Relaxed structures: amorphous SiO2/HfO2 with an oxide layer of 75% Cs and 25% Rb

Each slab has the added oxide between SiO2 below and HfO2 above. Learned potentials melted, quenched and relaxed it. DFT then relaxed only its middle, for up to 12 steps.

A slab (Cs6Hf24O100Rb2Si24), relaxed in r2SCAN:
156
Lattice="10.5 0 0 0 10.5 0 0 0 30" pbc="T T F"
O 0.461 9.756 5.031
O 0.655 1.933 5.136
O 9.621 7.134 5.226
O 3.019 0.403 5.463
O 9.746 4.379 5.53
Si 1.363 0.512 5.64
Si 9.87 8.713 5.724
O 8.379 9.39 5.714
Si 10.28 2.947 6.121
O 5.738 10.232 6.143
Si 9.252 5.818 6.173
Si 4.124 10.233 6.521
O 7.651 5.815 6.579
O 3.642 8.702 6.581
O 8.962 2.128 6.659
O 4.944 6.432 6.657
Si 7.14 9.61 6.771
O 2.16 6.698 7.12
Cs 5.474 3.223 7.161
O 0.056 8.493 7.177
O 1.25 0.537 7.256
Si 3.674 7.267 7.292
O 0.745 3.134 7.436
Si 6.43 6.566 7.371
O 6.796 8.162 7.435
O 10.139 5.967 7.53
Si 0.728 7.141 7.772
O 7.773 0.113 7.884
O 4.055 0.388 8.014
Si 8.644 1.46 8.111
Si 0.999 1.764 8.293
O 10.066 1.26 8.867
O 6.143 5.999 8.893
O 3.961 7.389 8.887
O 7.986 2.713 8.956
O 2.055 2.078 9.397
O 0.724 7.076 9.382
Si 4.535 0.6 9.641
O 4.027 4.651 9.742
Si 4.714 6.156 9.709
O 4.865 2.204 9.896
O 9.729 4.732 9.862
O 5.867 10.254 9.981
Si 8.594 3.656 10.231
O 3.266 0.239 10.608
O 8.53 0.165 10.595
Si 0.176 5.974 10.575
O 7.283 4.447 10.747
Si 2.178 1.441 10.906
Si 4.24 3.426 10.862
O 7.4 8.281 10.93
Si 7.125 9.882 11.005
O 5.242 6.417 11.188
O 9.145 2.597 11.335
O 0.721 0.969 11.396
O 1.37 5.417 11.39
O 9.541 6.833 11.429
Si 9.547 1.036 11.585
O 2.992 2.676 11.617
Si 6.304 5.268 11.748
O 5.217 4.029 12.033
Si 8.222 7.44 12.107
O 6.798 10.326 12.515
O 7.269 6.179 12.667
O 9.253 0.524 13.069
O 8.49 8.489 13.301
Si 8.006 10.061 13.687
Rb 2.349 6.616 13.829
Cs 0.833 3.211 13.968
Rb 4.957 2.518 14.65
O 7.597 10.352 15.139
O 2.667 1.468 15.308
O 3.872 5.164 15.338
O 0.698 5.482 15.553
Cs 7.758 7.441 16.801
O 0.835 3.142 16.898
Si 3.886 4.819 16.89
Si 0.754 4.787 16.991
Hf 2.457 1.928 17.119
O 4.025 3.196 17.104
Cs 1.281 8.088 17.148
Cs 8.204 2.787 17.171
O 2.333 5.186 17.691
O 5.147 5.519 17.666
O 2.27 0.052 17.833
O 9.867 5.255 17.77
Cs 5.598 10.491 18.397
O 3.35 1.709 19.41
O 7.958 9.097 19.364
O 7.827 1.384 19.518
O 7.58 6.455 19.543
Hf 5.667 5.527 19.641
O 3.862 6.826 19.638
O 0.342 9.38 19.616
O 0.305 1.434 19.662
O 0.654 4.187 19.704
O 0.613 6.701 19.702
Hf 1.938 0.238 19.803
O 6.793 3.91 19.811
Hf 9.46 5.435 19.848
Hf 9.198 0.002 20.109
O 4.135 4.297 20.137
Hf 2.309 5.345 20.119
O 5.721 9.018 20.945
Hf 7.508 7.992 21.02
O 2.465 9.139 20.962
Hf 7.475 2.553 21.076
O 9.133 3.884 21.126
Hf 3.791 2.595 21.156
Hf 0.417 2.8 21.195
Hf 0.505 8.038 21.195
Hf 4.098 7.967 21.246
O 9.313 6.637 21.55
O 2.125 1.327 21.646
O 5.638 1.76 21.576
O 2.176 3.878 21.569
O 5.738 6.499 21.569
O 9.192 9.147 21.606
O 9.213 1.374 21.706
O 2.202 6.648 21.7
O 0.453 2.543 23.309
O 3.951 2.544 23.306
O 7.452 2.545 23.307
O 0.456 7.796 23.303
O 3.954 7.794 23.305
O 7.456 7.796 23.304
O 0.453 0.016 23.503
O 3.953 0.017 23.5
O 7.455 0.019 23.501
O 0.45 5.267 23.503
O 3.954 5.268 23.502
O 7.451 5.267 23.502
Hf 2.203 1.131 23.791
Hf 5.704 1.132 23.789
Hf 9.205 1.133 23.792
Hf 2.202 6.381 23.787
Hf 5.703 6.383 23.788
Hf 9.201 6.381 23.789
Hf 0.452 3.795 24.893
Hf 3.952 3.795 24.891
Hf 7.45 3.795 24.891
Hf 0.453 9.043 24.89
Hf 3.953 9.045 24.889
Hf 7.454 9.046 24.889
O 2.203 2.499 25.264
O 5.702 2.499 25.261
O 9.204 2.501 25.264
O 2.202 4.941 25.314
O 5.702 4.941 25.316
O 9.199 4.941 25.317
O 2.202 7.75 25.258
O 5.705 7.751 25.259
O 9.203 7.75 25.26
O 2.204 10.191 25.317
O 5.702 10.191 25.313
O 9.202 10.192 25.318

A slab (Cs6Hf24O100Rb2Si24), relaxed in r2SCAN:
156
Lattice="10.5 0 0 0 10.5 0 0 0 31" pbc="T T F"
O 3.448 8.718 5.493
O 0.634 7.739 5.648
O 6.03 9.548 5.622
O 8.596 8.468 5.981
O 4.009 0.845 6.089
Si 2.166 7.961 6.219
Si 4.506 9.771 6.204
O 7.993 0.663 6.254
O 9.42 3.087 6.373
O 2.666 6.396 6.445
Si 7.485 9.611 6.395
O 9.349 5.873 6.464
Si 9.773 7.464 6.537
O 10.472 0.589 6.639
O 3.148 3.468 6.556
Si 9.185 1.55 6.932
Si 3.411 1.947 7.152
Si 9.834 4.478 7.178
Si 2.521 4.906 7.153
O 0.948 4.583 7.327
O 1.863 9.152 7.333
Si 1.078 0.036 7.694
O 2.069 1.305 7.81
O 4.611 9.432 7.802
O 7.209 9.273 7.958
O 10.144 7.732 8.114
O 4.399 2.02 8.449
O 8.902 1.745 8.533
O 3.348 5.159 8.51
O 9.188 4.302 8.666
Si 5.838 8.989 8.756
O 0.243 10.16 9.034
O 6.695 3.28 9.144
O 5.655 7.423 9.145
Si 8.326 3.052 9.342
Si 10.451 8.607 9.416
Si 5.257 2.653 9.678
Si 3.468 4.992 10.126
O 5.599 9.804 10.128
O 1.304 8.108 10.159
O 9.112 8.442 10.27
O 4.06 3.525 10.354
Si 5.862 6.919 10.717
O 1.994 5.124 10.799
O 4.651 5.86 10.816
Rb 1.863 1.533 10.926
O 5.638 1.712 10.897
O 8.681 2.771 10.88
O 7.426 6.578 11.087
O 10.062 6.271 11.454
Si 8.839 7.362 11.457
O 3.268 9.295 11.454
Si 1.86 8.505 11.647
Si 4.897 9.447 11.56
O 5.489 7.984 11.893
Si 1.045 5.8 11.975
O 9.345 0.498 12.156
Si 8.695 1.97 12.324
O 0.821 9.475 12.368
Si 5.642 1.627 12.547
O 1.942 7.096 12.45
O 5.252 0.001 12.706
O 8.896 8.329 12.755
O 7.22 1.769 12.918
Si 9.834 9.716 13.101
O 0.833 4.827 13.209
O 1.532 2.279 13.329
O 9.441 2.967 13.344
O 4.753 2.558 13.405
Si 0.477 3.311 13.819
O 9.866 9.921 14.636
Cs 3.602 4.788 14.95
Cs 3.082 0.826 15.139
O 0.466 3.52 15.421
Rb 7.097 3.057 15.574
Cs 7.201 8.837 15.669
Si 0.098 4.14 16.878
O 6.254 0.736 17.018
O 9.023 4.269 17.105
O 0.827 5.58 17.122
Cs 0.425 8.706 17.144
O 4.678 3.296 17.169
O 6.387 5.44 17.168
O 8.586 7.37 17.753
O 0.941 3.245 18.005
O 3.292 1.015 18.07
Hf 5.239 1.663 18.292
Hf 8.046 5.702 18.32
Hf 5.061 4.718 18.498
O 3.285 5.675 18.615
Cs 4.044 8.455 18.575
Hf 1.387 5.349 19.056
Hf 2.102 2.034 19.211
O 6.367 3.304 19.36
O 0.849 0.563 19.622
O 6.264 6.163 19.619
O 9.736 5.045 19.726
Cs 8.336 10.406 19.694
O 5.427 0.28 19.826
O 3.873 3.206 19.785
O 0.977 7.125 19.793
O 1.563 3.787 20.563
O 8.295 7.674 20.845
O 8.372 2.527 21.079
O 2.947 9.475 21.084
Hf 10.121 7.034 21.218
O 2.834 1.47 21.342
Hf 10.005 3.593 21.325
Hf 6.711 3.477 21.389
Hf 6.654 6.841 21.454
Hf 4.587 10.443 21.505
Hf 1.28 10.492 21.5
Hf 3.437 3.382 21.709
O 7.752 5.136 21.727
O 5.009 4.868 21.911
O 5.536 8.648 21.945
O 0.237 1.776 22.049
O 5.222 2.008 22.039
O 0.146 8.835 21.966
O 0.09 5.329 22.138
O 1.531 3.492 23.667
O 6.78 3.482 23.668
O 1.533 6.98 23.662
O 6.782 6.984 23.665
O 1.533 10.483 23.666
O 6.783 10.478 23.667
O 4.255 3.481 23.861
O 9.503 3.486 23.858
O 4.257 6.981 23.858
O 9.507 6.984 23.855
O 4.257 10.48 23.858
O 9.508 10.486 23.86
Hf 0.124 5.235 24.148
Hf 0.124 8.732 24.146
Hf 0.121 1.737 24.151
Hf 5.372 1.73 24.151
Hf 5.372 5.232 24.15
Hf 5.375 8.73 24.151
Hf 2.787 3.483 25.249
Hf 2.788 6.98 25.247
Hf 8.04 6.981 25.248
Hf 2.788 10.48 25.248
Hf 8.038 10.481 25.25
Hf 8.037 3.483 25.251
O 1.494 1.738 25.62
O 6.744 1.732 25.621
O 1.496 5.238 25.624
O 6.747 5.235 25.621
O 1.496 8.732 25.618
O 6.747 8.733 25.625
O 3.934 1.729 25.674
O 9.185 1.734 25.676
O 3.937 5.231 25.674
O 9.188 5.233 25.674
O 3.937 8.73 25.675
O 9.188 8.731 25.671

A slab (Cs6Hf24O100Rb2Si24), relaxed in r2SCAN:
156
Lattice="10.5 0 0 0 10.5 0 0 0 30" pbc="T T F"
O 0.962 0.732 5.217
O 6.463 9.793 5.163
O 8.982 10.395 5.224
O 3.79 0.089 5.445
O 8.366 7.775 5.401
O 9.45 2.54 5.465
O 7.145 3.904 5.544
Si 7.912 9.303 5.742
Si 9.97 1.032 5.825
O 9.337 5.275 5.774
O 4.889 5.607 5.848
O 4.597 8.189 5.892
Si 5.062 9.721 6.002
Si 2.286 0.317 6.081
O 4.737 3.018 6.087
Si 8.681 3.822 6.112
Si 5.747 4.28 6.279
Si 9.066 6.73 6.456
Si 4.341 6.861 6.752
O 0.046 7.358 6.786
O 1.889 9.407 6.793
O 2.49 1.681 6.955
O 2.732 6.909 7.098
Si 3.699 2.698 7.277
O 9.979 0.842 7.441
Si 1.471 7.931 7.35
O 7.829 9.237 7.376
O 5.452 10.163 7.541
O 8.748 3.639 7.732
O 8.011 6.479 7.716
O 3.157 4.156 7.817
O 6.177 4.528 7.83
O 5.326 6.929 8.062
Si 6.609 5.971 8.437
Si 6.807 9.943 8.431
O 4.516 2.015 8.496
O 0.675 4.201 8.456
Si 9.405 0.783 8.943
O 1.35 8.227 8.91
O 7.75 0.659 9.007
Si 9.74 3.759 9.017
Si 2.16 4.339 9.072
O 9.685 2.241 9.675
O 6.278 9.119 9.763
O 10.037 10.042 9.761
O 2.281 5.709 9.888
Si 3.925 2.208 10.025
O 2.537 3.094 10.037
O 6.841 5.877 9.997
O 9.46 4.858 10.182
Si 0.608 8.84 10.194
O 4.238 7.317 10.322
O 3.473 0.861 10.724
O 10.223 7.543 10.666
O 5.089 3.022 10.823
Si 5.299 8.393 10.885
Si 3.187 6.348 11.087
O 1.708 9.535 11.126
Si 9.869 6.074 11.268
Si 6.97 6.114 11.584
Rb 7.508 1.945 11.693
O 3.915 5.126 11.847
O 4.472 9.393 11.809
O 6.264 7.537 11.908
Si 3.028 10.242 11.858
O 8.477 6.253 12.081
Si 4.985 3.958 12.193
O 2.402 7.182 12.189
O 6.41 4.793 12.312
O 0.468 5.507 12.295
O 2.792 0.184 13.338
Si 1.249 6.689 13.315
Cs 1.749 2.948 13.506
O 4.753 3.089 13.456
O 0.197 7.787 13.686
Cs 8.144 8.796 13.997
O 1.956 5.928 14.509
Cs 3.67 8.434 15.376
Rb 4.355 1.233 15.619
Cs 4.186 4.775 15.74
Cs 9.668 1.138 15.846
Cs 9.632 5.563 15.898
O 6.778 9.983 16.276
O 1.669 2.746 16.369
O 2.884 0.774 18.143
O 8.129 1.285 18.146
O 8.05 7.858 18.105
O 8.06 4.538 18.198
O 2.829 4.741 18.209
O 5.545 7.939 18.181
O 2.819 8.056 18.223
Hf 6.833 9.764 18.19
O 0.366 0.96 18.312
O 5.6 1.172 18.288
Hf 1.623 2.8 18.29
O 5.585 4.535 18.294
O 0.347 4.629 18.288
O 0.34 8.029 18.279
Hf 6.88 2.812 18.741
Hf 6.877 6.275 18.71
Hf 1.647 6.337 18.755
Hf 1.63 9.764 18.757
Hf 9.396 8.055 19.728
O 8.341 9.804 19.722
Hf 4.212 0.994 19.756
Hf 9.445 1.071 19.764
O 3.117 2.769 19.776
Hf 4.165 4.532 19.788
Hf 9.487 4.508 19.795
Hf 4.263 8.08 19.79
O 8.311 6.278 20.107
O 5.566 9.762 20.135
O 0.312 2.806 20.174
O 8.282 2.825 20.155
O 3.071 6.329 20.15
O 3.032 9.756 20.174
O 5.572 2.815 20.292
O 0.328 6.295 20.271
O 5.587 6.308 20.257
O 0.308 9.772 20.28
O 4.431 1.043 21.919
O 9.683 1.048 21.905
O 4.431 4.532 21.926
O 9.684 4.544 21.905
O 4.434 8.03 21.919
O 9.686 8.042 21.903
O 1.708 1.044 22.115
O 6.954 1.044 22.103
O 1.709 4.543 22.118
O 6.956 4.542 22.109
O 1.712 8.045 22.11
O 6.957 8.04 22.099
Hf 0.593 2.794 22.397
Hf 5.836 2.792 22.405
Hf 0.594 6.295 22.393
Hf 5.839 6.29 22.404
Hf 0.596 9.794 22.394
Hf 5.841 9.791 22.396
Hf 3.176 1.04 23.506
Hf 8.425 1.045 23.488
Hf 3.174 4.539 23.51
Hf 8.428 4.545 23.49
Hf 3.176 8.04 23.504
Hf 8.427 8.044 23.485
O 2.024 2.792 23.934
O 4.467 2.785 23.883
O 7.276 2.794 23.924
O 9.715 2.798 23.862
O 2.023 6.295 23.93
O 4.466 6.289 23.878
O 7.276 6.297 23.924
O 9.716 6.298 23.857
O 2.025 9.792 23.931
O 4.468 9.786 23.867
O 7.276 9.794 23.918
O 9.715 9.795 23.855

A slab (Cs6Hf24O100Rb2Si24), relaxed in r2SCAN:
156
Lattice="10.5 0 0 0 10.5 0 0 0 30" pbc="T T F"
O 3.967 4.629 5.028
O 3.258 1.998 5.263
O 1.226 3.705 5.319
O 4.621 7.228 5.361
Si 2.859 3.557 5.623
O 6.643 5.344 5.691
Si 5.016 5.669 5.775
O 6.356 9.007 6.025
O 9.648 1.973 6.091
O 9.304 4.615 6.071
O 8.404 7.239 6.129
O 3.869 9.921 6.08
Si 10.417 3.417 6.301
Si 4.815 8.59 6.295
O 8.76 9.915 6.252
Si 3.644 0.997 6.51
Si 8.084 5.656 6.456
Si 7.81 8.662 6.657
Si 8.967 0.831 7.04
O 5.014 1.647 7.098
O 2.965 3.715 7.234
O 4.716 5.544 7.353
O 7.546 1.38 7.598
O 2.458 1.23 7.652
O 0.539 3.223 7.82
O 4.599 8.04 7.824
O 2.336 6.853 8.008
O 8.011 5.58 8.084
Si 6.07 1.26 8.245
Si 2.073 2.758 8.186
O 9.85 0.458 8.334
Si 3.93 6.607 8.25
O 7.625 8.585 8.29
O 5.637 10.237 8.614
O 10.43 6.488 8.808
O 0.984 8.976 8.9
Si 1.232 7.388 9.074
Si 8.927 6.112 9.374
Si 6.54 9.145 9.374
O 5.975 2.138 9.573
Si 0.157 10.24 9.554
O 2.574 3.049 9.677
O 4.125 6.066 9.746
O 8.959 4.762 10.23
O 7.642 9.941 10.237
O 0.845 0.941 10.411
O 8.5 7.334 10.422
O 5.792 8.148 10.428
O 1.847 7.095 10.58
O 10.034 9.401 10.818
Si 3.165 6.247 11.029
Si 8.553 8.866 11.06
Si 6.01 2.208 11.19
Si 3.001 3.245 11.218
O 4.538 2.844 11.56
O 7.252 3.152 11.583
Si 8.687 3.94 11.579
O 2.791 4.808 11.637
O 9.887 2.853 11.655
O 6.134 0.789 11.948
Si 0.509 1.693 11.897
Si 5.567 7.64 12.005
O 4.005 7.101 12.107
O 2.004 2.398 12.154
O 6.543 6.491 12.501
O 7.98 9.172 12.536
O 8.684 4.92 12.841
Cs 2.452 9.597 12.792
O 5.479 8.984 12.925
Si 6.678 10.131 13.025
O 0.182 0.79 13.132
Si 7.506 5.763 13.736
O 6.915 0.27 14.426
O 6.671 4.652 14.516
Rb 8.501 2.494 14.566
O 8.21 6.85 14.626
Cs 4.117 3.844 14.684
Cs 9.362 9.207 15.308
Cs 5.317 0.696 16.878
Cs 2.142 6.392 16.854
Cs 1.425 1.056 17.058
Rb 7.385 5.998 17.15
O 3.885 3.255 17.393
O 0.639 8.754 17.45
O 1.619 4.995 19.122
O 2.933 10.309 19.079
O 5.934 4.617 19.195
O 8.999 9.879 19.213
O 5.871 2.103 19.31
Hf 4.142 3.342 19.29
O 9.154 4.639 19.308
O 5.713 7.397 19.341
O 9.025 7.355 19.276
Hf 0.247 8.596 19.305
O 5.773 9.876 19.335
O 9.247 2.158 19.35
O 2.279 7.657 19.44
O 2.146 2.407 19.462
Hf 7.512 3.431 19.827
Hf 7.43 8.704 19.837
Hf 4.02 8.761 19.839
Hf 0.408 3.531 19.855
O 3.857 4.923 20.627
O 0.605 10.187 20.579
Hf 9.287 0.729 20.803
Hf 2.341 0.841 20.78
Hf 5.649 5.965 20.806
Hf 2.122 6.095 20.781
Hf 5.735 0.775 20.902
Hf 9.189 6.035 20.882
O 4.064 2.118 21.21
O 7.438 4.854 21.219
O 0.366 7.372 21.204
O 7.496 10.113 21.238
O 7.487 2.111 21.339
O 0.396 4.837 21.325
O 7.454 7.364 21.343
O 4.026 10.063 21.331
O 0.442 2.08 21.357
O 3.992 7.327 21.351
O 2.22 0.956 22.988
O 5.716 0.958 22.987
O 9.215 0.956 22.984
O 2.219 6.206 22.987
O 5.713 6.207 22.989
O 9.218 6.205 22.984
O 2.22 3.483 23.18
O 5.714 3.484 23.181
O 9.219 3.481 23.179
O 2.22 8.733 23.18
O 5.715 8.735 23.178
O 9.217 8.733 23.179
Hf 0.47 2.367 23.467
Hf 3.967 2.366 23.471
Hf 7.466 2.367 23.468
Hf 0.468 7.619 23.466
Hf 3.968 7.616 23.47
Hf 7.467 7.618 23.468
Hf 2.219 4.953 24.57
Hf 5.716 4.952 24.573
Hf 9.219 4.953 24.567
Hf 2.22 10.202 24.571
Hf 5.718 10.204 24.571
Hf 9.219 10.206 24.568
O 0.464 0.999 24.941
O 3.971 0.997 24.947
O 7.47 0.997 24.943
O 0.465 6.247 24.937
O 3.967 6.246 24.945
O 7.469 6.244 24.938
O 0.471 3.805 24.994
O 3.966 3.803 25.002
O 7.467 3.803 24.994
O 0.47 9.057 24.992
O 3.968 9.054 24.998
O 7.467 9.055 24.994

A slab (Cs6Hf24O100Rb2Si24), relaxed in r2SCAN:
156
Lattice="10.5 0 0 0 10.5 0 0 0 31" pbc="T T F"
O 2.502 4.258 5.432
O 5.231 5.897 5.654
O 10.445 3.09 5.85
Si 3.899 4.96 6.081
O 7.493 2.953 6.276
O 7.966 6.501 6.311
Si 1.437 3.488 6.445
O 4.702 3.563 6.409
Si 9.06 3.06 6.791
Si 6.396 6.218 6.798
O 0.376 6.528 6.824
O 2.119 2.193 7.109
O 3.147 6.063 7.054
Si 6.14 3.351 7.158
Si 9.309 6.097 7.194
O 9.16 4.525 7.435
O 6.425 4.864 7.735
Si 1.668 5.991 7.744
O 5.918 7.503 7.654
O 9.197 1.808 7.824
O 1.319 4.409 7.805
O 5.834 2.175 8.228
O 5.696 10.062 8.392
O 3.481 0.656 8.474
O 9.209 6.753 8.642
Si 2.323 1.757 8.662
Si 6.169 8.598 8.813
Si 5.029 0.92 8.892
O 7.749 8.847 9.005
O 0.892 1.212 9.183
O 1.892 6.64 9.224
Si 9.854 1.72 9.307
O 2.914 2.782 9.779
Si 8.71 7.795 9.759
O 9.888 3.225 9.93
O 5.582 8.03 10.224
O 9.083 0.739 10.319
O 5.007 1.29 10.477
O 9.793 8.709 10.547
Si 1.739 6.307 10.795
O 7.859 6.863 10.778
O 0.376 5.414 10.982
Si 3.729 2.131 11.056
Si 9.759 4.304 11.086
O 2.98 5.43 11.271
Si 6.343 7.096 11.348
Si 9.465 10.072 11.403
O 5.602 5.658 11.453
O 1.647 7.641 11.659
O 2.747 1.062 11.756
O 4.27 3.353 11.95
Si 4.277 4.983 12.108
O 8.703 4.247 12.17
O 0.24 0.124 12.289
O 8.246 9.829 12.428
O 6.498 7.799 12.778
Si 1.775 0.418 12.878
Cs 6.681 2.417 13.325
Si 1.499 7.977 13.259
O 2.275 9.449 13.395
Si 6.983 9.23 13.479
O 4.272 5.396 13.651
O 10.486 8.23 13.695
O 5.834 10.243 13.701
O 1.654 1.513 14.027
O 2.065 6.694 14.072
Rb 8.772 5.883 14.355
O 8.981 1.261 14.63
Hf 9.632 9.887 14.642
O 2.429 3.992 14.705
Si 3.047 5.52 14.773
O 7.911 8.856 14.786
O 0.019 3.347 15.072
Si 1.515 2.714 15.185
Si 9.171 2.557 15.657
O 7.952 3.568 15.694
O 0.233 9.944 16.146
O 3.444 5.996 16.202
Cs 3.954 10.046 16.182
O 1.847 2.014 16.577
O 9.573 1.954 17.096
Cs 5.996 6.439 17.368
Cs 1.045 7.485 17.355
Rb 7.152 0.863 17.784
Hf 0.545 0.753 17.942
O 5.802 9.104 18.252
Cs 2.573 4.163 18.629
O 2.059 10.014 18.564
O 9.62 10.049 18.68
Cs 9.315 4.3 18.753
O 0.627 1.992 19.562
O 4.285 2.45 20.047
O 7.424 2.602 19.967
O 7.719 7.725 20.01
O 3.933 7.81 19.958
O 4.774 5.291 20.099
Hf 5.846 8.906 20.123
O 0.611 8.196 20.225
Hf 2.505 9.242 20.356
Hf 9.184 9.208 20.391
Hf 5.828 3.642 20.553
O 7.299 10.273 20.689
O 4.404 10.188 20.814
O 2.191 5.619 21.208
O 9.561 5.686 21.176
O 2.059 0.317 21.491
O 9.624 0.335 21.49
Hf 3.983 6.523 21.499
Hf 7.867 1.5 21.626
Hf 0.625 1.782 21.551
Hf 3.866 1.422 21.657
O 6.779 4.924 21.704
Hf 7.797 6.559 21.71
Hf 0.649 6.74 21.686
O 5.85 7.669 21.987
O 5.857 2.342 22.142
O 9.395 2.767 22.131
O 2.449 8.011 22.148
O 2.352 2.748 22.155
O 9.342 8.046 22.194
O 0.639 1.485 23.784
O 4.136 1.485 23.785
O 7.638 1.487 23.784
O 0.64 6.735 23.786
O 4.138 6.735 23.787
O 7.641 6.736 23.787
O 0.644 4.012 23.981
O 4.143 4.011 23.981
O 7.644 4.014 23.978
O 0.643 9.261 23.98
O 4.142 9.261 23.981
O 7.643 9.262 23.978
Hf 2.393 2.897 24.27
Hf 5.893 2.898 24.268
Hf 9.393 2.899 24.268
Hf 2.392 8.147 24.272
Hf 5.892 8.149 24.27
Hf 9.392 8.148 24.271
Hf 0.643 0.234 25.368
Hf 4.143 0.234 25.369
Hf 7.644 0.235 25.367
Hf 0.645 5.483 25.371
Hf 4.145 5.482 25.371
Hf 7.644 5.483 25.37
O 2.389 1.527 25.743
O 5.89 1.528 25.739
O 9.39 1.528 25.74
O 2.39 6.777 25.746
O 5.89 6.778 25.742
O 9.393 6.778 25.744
O 2.396 4.335 25.796
O 5.896 4.337 25.794
O 9.394 4.337 25.794
O 2.393 9.586 25.795
O 5.894 9.587 25.794
O 9.393 9.586 25.794

A slab (Cs6Hf24O100Rb2Si24), relaxed in r2SCAN:
156
Lattice="10.5 0 0 0 10.5 0 0 0 30" pbc="T T F"
O 4.016 4.548 5.192
O 1.372 5.433 5.311
O 9.2 5.596 5.264
O 5.059 8.904 5.273
O 6.581 5.103 5.398
O 3.246 7.139 5.371
O 7.426 7.683 5.437
O 7.062 10.428 5.51
O 5.934 2.507 5.556
O 2.529 9.743 5.65
O 8.515 2.015 5.659
O 0.161 3.307 5.832
Si 2.9 5.617 5.779
Si 7.759 6.128 5.846
Si 5.436 4.038 5.863
Si 3.629 8.592 5.943
Si 6.535 8.962 5.939
O 0.315 0.647 5.962
Si 0.003 4.905 5.985
Si 7.073 1.446 6.089
Si 9.963 1.967 6.362
Si 1.467 10.311 6.735
O 2.956 5.472 7.405
O 5.168 4.098 7.479
O 7.894 6.068 7.457
O 0.84 8.974 7.453
O 10.377 5.223 7.584
O 3.792 8.636 7.579
O 6.391 8.9 7.578
O 7.075 1.338 7.708
O 2.117 0.875 7.808
O 5.305 6.587 7.938
O 9.82 1.981 7.982
Si 4.356 5.309 8.203
O 4.625 1.343 8.287
Si 5.158 8.145 8.32
Si 9.157 5.873 8.437
Si 10.403 8.836 8.794
O 9.689 7.38 8.864
O 9.322 10.046 8.858
Si 3.218 1.079 8.97
Si 9.184 1.153 9.223
Si 6.218 1.4 9.163
O 8.887 4.984 9.73
O 4.207 5.193 9.797
O 7.794 1.548 9.875
O 5.026 8.1 9.911
O 3.016 10.289 9.948
O 3.021 2.341 10.046
O 5.642 2.688 10.086
Rb 1.375 4.559 10.121
O 5.902 0.066 10.154
O 0.756 8.975 10.178
O 10.209 1.498 10.455
Si 4.342 2.516 11.023
Si 2.032 9.57 10.987
O 6.673 4.974 11.141
Si 5.081 5.149 11.205
Si 8.312 4.929 11.29
Si 4.435 8.017 11.404
O 2.832 8.238 11.493
Si 5.746 0.145 11.79
O 8.882 3.459 11.836
Si 9.933 2.247 11.869
O 4.307 3.892 11.928
O 4.493 1.242 12.009
O 4.728 6.529 11.997
Cs 8.769 8.911 12.03
O 8.876 6.08 12.181
O 1.008 2.688 12.306
O 5.168 9.15 12.27
O 1.607 10.463 12.267
O 6.963 0.448 12.722
O 9.927 1.152 13.113
Si 1.134 1.255 13.209
O 1.84 1.361 14.594
Cs 5.614 2.102 14.644
Cs 9.732 5.118 14.652
O 7.395 3.997 15.567
Rb 6.37 8.628 15.824
Cs 2.822 4.216 16.113
Cs 2.044 9.507 16.257
O 8.325 6.461 16.845
Cs 8.717 1.475 17.034
Hf 6.993 4.93 17.116
O 5.402 6.09 17.079
O 5.818 0.625 17.186
O 6.39 3.208 18.329
O 0.357 0.237 18.436
O 0.413 3.036 18.497
O 3.301 0.346 18.582
Hf 5.051 1.522 18.649
O 3.383 2.876 18.588
O 0.035 8.142 18.59
O 3.174 5.636 18.657
Hf 8.772 7.031 18.7
O 6.803 8.033 18.669
O 3.303 8.123 18.687
Hf 4.934 6.859 18.9
O 10.333 5.692 18.979
Hf 1.699 1.54 19.083
O 7.747 5.354 19.163
Hf 1.582 6.774 19.291
O 8.539 10.453 19.925
O 5.349 0.054 20.065
Hf 10.487 4.037 20.129
Hf 10.39 9.613 20.064
Hf 6.818 3.902 20.217
Hf 3.423 4.191 20.167
O 5.204 5.308 20.168
Hf 6.967 9.318 20.245
Hf 3.434 9.521 20.201
O 1.678 0.142 20.597
O 8.679 3.134 20.623
O 1.681 5.298 20.622
O 8.683 7.974 20.628
O 1.701 2.81 20.704
O 5.116 2.765 20.654
O 1.673 8.131 20.713
O 5.062 8.078 20.671
O 3.41 4.016 22.326
O 6.912 4.017 22.325
O 10.41 4.016 22.324
O 3.409 9.268 22.337
O 6.911 9.267 22.335
O 10.408 9.268 22.34
O 3.41 1.487 22.524
O 6.907 1.488 22.526
O 10.408 1.489 22.526
O 3.41 6.742 22.53
O 6.908 6.741 22.529
O 10.41 6.741 22.53
Hf 1.66 2.602 22.807
Hf 5.159 2.601 22.809
Hf 8.658 2.603 22.807
Hf 1.66 7.855 22.822
Hf 5.16 7.854 22.82
Hf 8.659 7.855 22.821
Hf 3.409 0.018 23.919
Hf 6.909 0.016 23.919
Hf 10.408 0.02 23.921
Hf 3.409 5.263 23.912
Hf 6.908 5.264 23.912
Hf 10.409 5.262 23.912
O 1.659 1.164 24.336
O 5.157 1.162 24.34
O 8.657 1.164 24.338
O 1.659 3.968 24.282
O 5.16 3.967 24.282
O 8.662 3.969 24.282
O 1.659 6.408 24.341
O 5.158 6.408 24.342
O 8.657 6.408 24.34
O 1.66 9.222 24.297
O 5.163 9.22 24.294
O 8.657 9.221 24.296
